Relaxed surfaces of SiAs3HfSc3O16 (P-4m2)

Miller indices refer to the conventional cell with roughly a = 6.7 Å, c = 6.1 Å. A slab's termination, or an adsorbate's site, needn't be the most stable one. Unless it was free, the lattice is the bulk crystal's, which may come from another functional.

A (100) slab (6 As, 2 Hf, 32 O, 6 Sc and 2 Si atoms), relaxed in r2SCAN with the first 20 atoms held:
48
Lattice="6.0652 0 0 0 6.6967 0 0 0 27.5619" pbc="T T F"
Sc 1.479 0 12.109
As 4.554 0 12.109
O 5.65 1.261 12.109
O 1.919 2.092 12.109
Sc 0 3.348 12.109
As 3.033 3.348 12.109
O 1.919 4.605 12.109
O 5.65 5.436 12.109
O 3.424 0 13.357
O 4.146 3.348 13.365
O 1.106 0 14.243
O 0.415 3.348 14.197
Si 0 0 15.457
Hf 3.033 0 15.457
O 4.959 1.215 15.457
O 2.641 2.1 15.457
As 1.511 3.348 15.457
Sc 4.586 3.348 15.457
O 2.641 4.597 15.457
O 4.959 5.482 15.457
O 0.3 3.348 7.472
O 1.26 0 7.641
O 2.68 2.128 8.643
As 1.482 3.348 8.632
O 2.68 4.569 8.643
Si 0.016 0 8.699
O 4.939 1.2 8.67
O 4.939 5.497 8.67
Hf 2.946 0 8.822
Sc 4.652 3.348 8.812
O 1.055 0 10.019
O 0.476 3.348 10.008
O 3.404 0 10.87
O 4.161 3.348 10.858
O 1.119 0 16.663
O 0.399 3.348 16.712
O 3.471 0 17.534
O 4.076 3.348 17.558
Sc 1.534 0 18.681
Sc 5.98 3.348 18.754
As 4.5 0 18.919
O 5.673 1.229 18.908
O 1.865 2.119 18.925
As 3.045 3.348 18.929
O 1.865 4.577 18.925
O 5.673 5.467 18.908
O 3.284 0 20.043
O 4.253 3.348 20.075

A (112) slab (12 As, 4 Hf, 64 O, 12 Sc and 4 Si atoms), relaxed in r2SCAN with the first 40 atoms held:
96
Lattice="9.4705 0 0 0 11.2462 0 0 0 25.5076" pbc="T T F"
O 1.476 0.75 11.03
O 5.624 3.558 11.019
O 1.485 6.368 11.006
O 5.594 9.21 11.009
Sc 7.103 2.075 11.445
As 2.368 2.092 11.473
Hf 0 4.907 11.477
As 4.735 4.907 11.477
As 2.368 7.721 11.481
Sc 7.103 7.738 11.509
Sc 0 10.53 11.477
Si 4.735 10.53 11.477
O 5.594 0.603 11.945
O 1.485 3.445 11.948
O 5.624 6.255 11.935
O 1.476 9.063 11.924
O 8.582 1.067 12.614
O 7.986 3.867 12.608
O 8.612 6.669 12.636
O 7.994 9.51 12.622
O 3.25 1.958 12.9
O 3.847 4.759 12.893
O 3.259 7.561 12.885
O 3.876 10.403 12.871
O 6.22 2.381 13.56
O 0.859 5.222 13.563
O 6.212 8.009 13.584
O 0.888 10.817 13.572
As 0 0.919 14.031
Hf 4.735 0.919 14.031
As 7.103 3.733 14.035
Si 0 6.542 14.031
Sc 4.735 6.542 14.031
Sc 2.368 9.333 13.999
As 7.103 9.351 14.026
Sc 2.368 3.751 14.062
O 0.888 2.267 14.489
O 6.212 5.075 14.477
O 0.859 7.862 14.499
O 6.22 10.704 14.502
O 7.971 6.482 7.419
O 8.001 0.982 7.463
O 8.445 9.362 7.648
O 8.54 3.843 7.96
O 6.061 4.621 8.39
As 7.641 5.289 8.444
O 6.009 10.408 8.424
O 1.057 1.947 8.526
O 1.027 7.502 8.47
As 7.205 0.365 8.715
As 9.395 8.782 8.81
Si 0.103 3.143 9.011
Sc 4.999 3.196 9.145
Sc 2.134 6.044 9.128
Sc 2.145 0.403 9.161
Hf 5.063 8.821 9.185
O 1.025 10.078 9.316
O 6.184 1.686 9.375
O 1.058 4.453 9.461
O 6.247 7.456 9.51
O 3.826 5.009 10.038
O 3.292 7.783 10.032
O 3.306 2.203 10.07
O 8.077 5.595 10.134
O 3.82 10.632 10.108
O 7.973 0.173 10.264
O 8.773 2.974 10.437
O 8.73 8.619 10.397
O 4.038 2.851 15.071
O 3.995 8.453 15.111
O 3.237 5.653 15.244
O 3.342 0.231 15.373
O 8.041 3.623 15.438
O 8.556 6.44 15.4
O 8.561 0.817 15.47
O 8.028 9.289 15.475
O 5.793 1.372 16.046
O 1.512 9.616 15.998
O 1.448 4.14 16.132
O 5.76 6.993 16.191
Sc 6.88 5.423 16.346
Hf 0.328 8.251 16.322
Sc 0.263 2.629 16.362
Sc 6.87 11.028 16.379
Si 4.838 2.683 16.497
As 4.66 8.29 16.698
As 2.47 5.46 16.793
O 5.792 3.878 16.981
O 5.763 9.57 17.038
As 2.906 0.536 17.064
O 1.325 1.204 17.118
O 1.274 6.664 17.084
O 3.805 1.983 17.548
O 3.71 7.71 17.86
O 3.265 4.843 18.045
O 3.235 10.59 18.089

A (210) slab (12 As, 4 Hf, 64 O, 12 Sc and 4 Si atoms), relaxed in r2SCAN with the first 44 atoms held:
96
Lattice="6.0652 0 0 0 14.9742 0 0 0 29.1823" pbc="T T F"
O 4.146 0.936 11.955
O 0.415 8.421 11.951
O 5.65 3.365 12.145
O 4.959 10.893 12.124
O 1.919 2.621 12.517
O 2.641 10.101 12.52
O 3.424 5.051 12.698
O 1.106 12.523 12.668
Sc 0 1.497 13.079
As 3.033 1.497 13.079
As 1.511 8.985 13.079
Sc 4.586 8.985 13.079
O 1.106 5.447 13.49
O 3.424 12.919 13.459
O 1.919 0.374 13.64
O 2.641 7.868 13.637
O 4.959 7.076 14.033
O 5.65 14.604 14.012
O 4.146 2.059 14.202
O 0.415 9.548 14.206
Si 0 5.99 14.576
Hf 3.033 5.99 14.576
Sc 1.479 13.477 14.576
As 4.554 13.477 14.576
O 0.415 2.431 14.946
O 4.146 9.92 14.95
O 4.959 4.903 15.119
O 5.65 12.349 15.14
O 2.641 4.111 15.515
O 1.919 11.606 15.512
O 1.106 6.533 15.662
O 3.424 14.035 15.693
As 1.511 2.995 16.073
Sc 4.586 2.995 16.073
Sc 0 10.482 16.073
As 3.033 10.482 16.073
O 3.424 6.929 16.454
O 1.106 14.431 16.485
O 2.641 1.878 16.632
O 1.919 9.358 16.635
O 4.959 1.086 17.028
O 5.65 8.615 17.007
O 0.415 3.559 17.201
O 4.146 11.044 17.197
O 1.349 2.638 7.579
O 4.754 3.778 7.966
Si 0.021 2.953 8.528
Hf 3.051 2.884 8.712
O 4.349 7.157 8.916
O 0.356 14.306 8.937
O 5.085 1.742 9.117
O 1.728 8.435 9.338
O 2.714 0.972 9.418
O 1.022 3.588 9.719
As 3.041 7.542 9.92
As 1.506 14.857 9.982
Sc 4.699 14.943 10.15
Sc 0 7.473 10.151
O 3.428 3.878 10.495
O 2.018 6.296 10.535
O 2.717 13.792 10.528
O 1.267 11.427 10.575
O 4.968 12.975 10.948
O 5.639 5.639 11.026
O 4.077 8.181 11.144
O 0.517 0.498 11.221
Si 0.04 11.927 11.529
Sc 1.487 4.509 11.552
As 4.558 4.493 11.593
Hf 2.963 11.998 11.635
Si 0.002 0.013 17.546
Sc 1.519 7.428 17.453
Hf 3.031 0.005 17.586
As 4.488 7.556 17.653
O 4.047 3.966 17.946
O 0.489 11.312 17.999
O 4.969 13.885 18.08
O 5.66 6.46 18.21
O 1.09 0.603 18.626
O 1.836 5.668 18.626
O 2.559 13.198 18.571
O 3.3 8.086 18.676
Sc 4.596 12.086 18.944
Sc 5.933 4.49 19.02
As 3.022 4.583 19.173
As 1.528 11.954 19.217
O 3.48 0.879 19.438
O 1.84 3.487 19.748
O 2.85 11.097 19.804
O 5.548 2.713 20.098
O 4.213 5.123 20.197
O 0.238 12.387 20.211
Sc 1.444 1.55 20.394
As 4.507 1.478 20.707
O 5.801 0.54 21.239
O 3.185 1.819 21.689

A (110) slab (9 As, 3 Hf, 48 O, 9 Sc and 3 Si atoms), relaxed in r2SCAN with the first 36 atoms held:
72
Lattice="6.0652 0 0 0 9.4705 0 0 0 30.9529" pbc="T T F"
O 4.959 0.859 12.235
O 4.146 3.847 12.206
O 1.919 5.624 12.206
O 1.106 8.612 12.235
Si 0 0 13.094
Hf 3.033 0 13.094
Sc 0 4.735 13.094
As 3.033 4.735 13.094
O 1.106 0.859 13.953
O 1.919 3.847 13.982
O 4.146 5.624 13.982
O 4.959 8.612 13.953
O 3.424 1.485 14.579
O 5.65 3.259 14.57
O 0.415 6.212 14.57
O 2.641 7.986 14.579
Sc 1.479 2.368 15.462
As 4.554 2.368 15.462
As 1.511 7.103 15.462
Sc 4.586 7.103 15.462
O 3.424 3.25 16.344
O 2.641 6.22 16.344
O 5.65 1.476 16.353
O 0.415 7.994 16.353
O 1.919 0.888 16.941
O 4.146 8.582 16.941
O 1.106 3.876 16.971
O 4.959 5.594 16.971
Sc 0 0 17.829
As 3.033 0 17.829
Si 0 4.735 17.829
Hf 3.033 4.735 17.829
O 4.146 0.888 18.718
O 4.959 3.876 18.688
O 1.106 5.594 18.688
O 1.919 8.582 18.718
O 1.332 4.138 7.518
O 4.733 5.333 7.518
Si 0 4.735 8.315
Hf 3.033 4.735 8.521
O 5.063 3.779 9.264
O 1.003 5.692 9.264
O 0.356 1.427 9.843
O 2.711 3.137 9.803
O 3.354 6.334 9.803
O 5.71 8.043 9.843
As 1.501 2.275 10.672
As 4.564 7.196 10.672
Sc 4.688 2.403 10.785
Sc 1.377 7.068 10.785
O 2.686 1.413 11.528
O 3.379 8.058 11.528
O 0.507 3.249 11.642
O 5.558 6.222 11.642
O 2.558 3.285 19.295
O 3.507 6.186 19.295
O 0.37 1.435 19.394
O 5.695 8.036 19.394
Sc 4.485 2.483 20.12
Sc 1.58 6.988 20.12
As 1.534 2.298 20.266
As 4.531 7.172 20.266
O 2.73 1.488 21.065
O 0.355 3.164 21.146
O 5.71 6.306 21.146
O 3.335 7.983 21.065
O 4.085 3.794 21.728
O 1.98 5.676 21.728
Sc 0 4.735 22.456
As 3.033 4.735 22.729
O 1.727 4.056 23.561
O 4.338 5.414 23.561
